Relaxed surfaces of Ir2SnSTe2 (P21)

Miller indices refer to the conventional cell with roughly a = 6.2 Å, b = 6.2 Å, c = 6.2 Å, beta = 90.3°. A slab's termination, or an adsorbate's site, needn't be the most stable one. Unless it was free, the lattice is the bulk crystal's, which may come from another functional.

A (001) slab with CO added as an adsorbate (CIr8OS4Sn4Te8), relaxed in RPBE with the first 16 atoms held:
26
Lattice="6.3476 0 0 0 6.3676 0 0 0 25.5141" pbc="T T F"
Te 4.153 5.392 5.812
S 0.924 3.962 6.162
Ir 3.099 3.223 6.78
Ir 0.075 6.115 6.865
Te 2.421 0.797 7.407
Sn 5.594 2.36 7.445
Te 5.491 5.528 9.12
Sn 2.331 3.973 9.22
Ir 3.197 0.117 9.893
Ir 6.239 3.208 10.011
Te 0.781 0.867 10.719
S 3.908 2.481 10.654
Te 3.955 5.63 12.295
S 0.734 4.016 12.36
Ir 3.066 3.289 13.004
Ir 0.023 0.012 13.122
Sn 5.506 2.507 13.759
Te 2.347 0.953 13.929
Sn 2.401 4.008 15.575
Te 5.619 5.625 15.575
Ir 6.262 3.202 16.203
Ir 3.229 0.175 16.39
S 4.075 2.496 16.833
Te 0.845 1.019 17.263
C 3.528 5.833 18.091
O 3.683 5.433 19.169

A (001) slab with H2O added as an adsorbate (H2Ir8OS4Sn4Te8), relaxed in RPBE with the first 16 atoms held:
27
Lattice="6.3476 0 0 0 6.3676 0 0 0 25.5141" pbc="T T F"
Te 4.153 5.392 5.812
S 0.924 3.962 6.162
Ir 3.099 3.223 6.78
Ir 0.075 6.115 6.865
Te 2.421 0.797 7.407
Sn 5.594 2.36 7.445
Te 5.491 5.528 9.12
Sn 2.331 3.973 9.22
Ir 3.197 0.117 9.893
Ir 6.239 3.208 10.011
Te 0.781 0.867 10.719
S 3.908 2.481 10.654
Te 3.955 5.63 12.295
S 0.734 4.016 12.36
Ir 3.066 3.289 13.004
Ir 0.023 0.012 13.122
Sn 5.504 2.517 13.771
Te 2.342 0.958 13.935
Sn 2.35 4.07 15.544
Te 5.544 5.669 15.555
Ir 3.16 0.247 16.234
Ir 6.213 3.252 16.219
S 4.017 2.555 16.895
Te 0.848 1.05 17.209
H 3.841 4.829 18.272
O 3.659 5.789 18.387
H 4.508 6.185 18.66
